Computed properties of LiCuIn4P2S4 (Pmn21)

LiCuIn4P2S4 was modelled from AgIn2AsS2 (I-4m2; itself a constructed crystal) by replacing Ag by Li, then making a 2 + 2 superlattice of Li and Cu (100) planes (on the ordered crystal's own axes), then replacing As by P.

Structure relaxed by r2SCAN in the program VASP. Also run on that structure: the hybrid HSE06 (VASP). Relaxed separately: PBEsol (VASP).

Computing times, on virtual CPUs of a shared AMD EPYC server
Method | k-points | One run
r2SCAN (VASP) | 5×3×1 | not given
r2SCAN (GPAW) | 5×3×1 | 34 min on 8 CPUs
PBEsol (VASP) | 5×3×1 | not given
r2SCAN-L (VASP) | 5×3×1 | not given
HSE06 (VASP) | 3×2×1 | not given
One run is the wall time to compute the 24-atom cell from scratch, at fixed geometry with those k-points, plus any analysis of its bands, orbitals and charges, which differs between methods.

The formation energy's elemental references include orthorhombic P and the S8 molecule.

Orthorhombic, Pmn21 (No. 31), with a = 4.058 Å, b = 8.134 Å, c = 16.826 Å
S 2a (0, 0.384, 0.0724), 2a (0, 0.867, 0.0744), 2a (0, 0.373, 0.4293), 2a (0, 0.876, 0.4238)
P 2a (0, 0.377, 0.7514), 2a (0, 0.873, 0.7486)
Cu 2a (0, 0.627, 0.9996)
Li 2a (0, 0.124, 0.9999)
In 2a (0, 0.622, 0.3406), 2a (0, 0.127, 0.3384), 2a (0, 0.622, 0.6596), 2a (0, 0.128, 0.6618)

Li has 4 S at 2.40 to 2.44 Å; In has 2 P at 2.52 to 2.53 and 2 S at 2.49 to 2.52 Å; Cu has 4 S at 2.32 to 2.35 Å.

At 0 K, the machine-learned potential PET-OMat-S finds no imaginary vibration in a supercell of 48 atoms.

Method | Band gap (eV) | Formation energy (eV/atom) | Volume per atom (Å³) | Harmonic-mean electron mass (m_e)
r2SCAN | 0.54 | −0.705 | 23.14 | 0.124
HSE06 | 1.40 | n/a | n/a | n/a
PBEsol | 0.24 | −0.536 | 22.74 | n/a

In r2SCAN the gap is direct in this ordered cell; the valence edge is mainly Cu d and S p; the conduction edge is mainly In s and S s.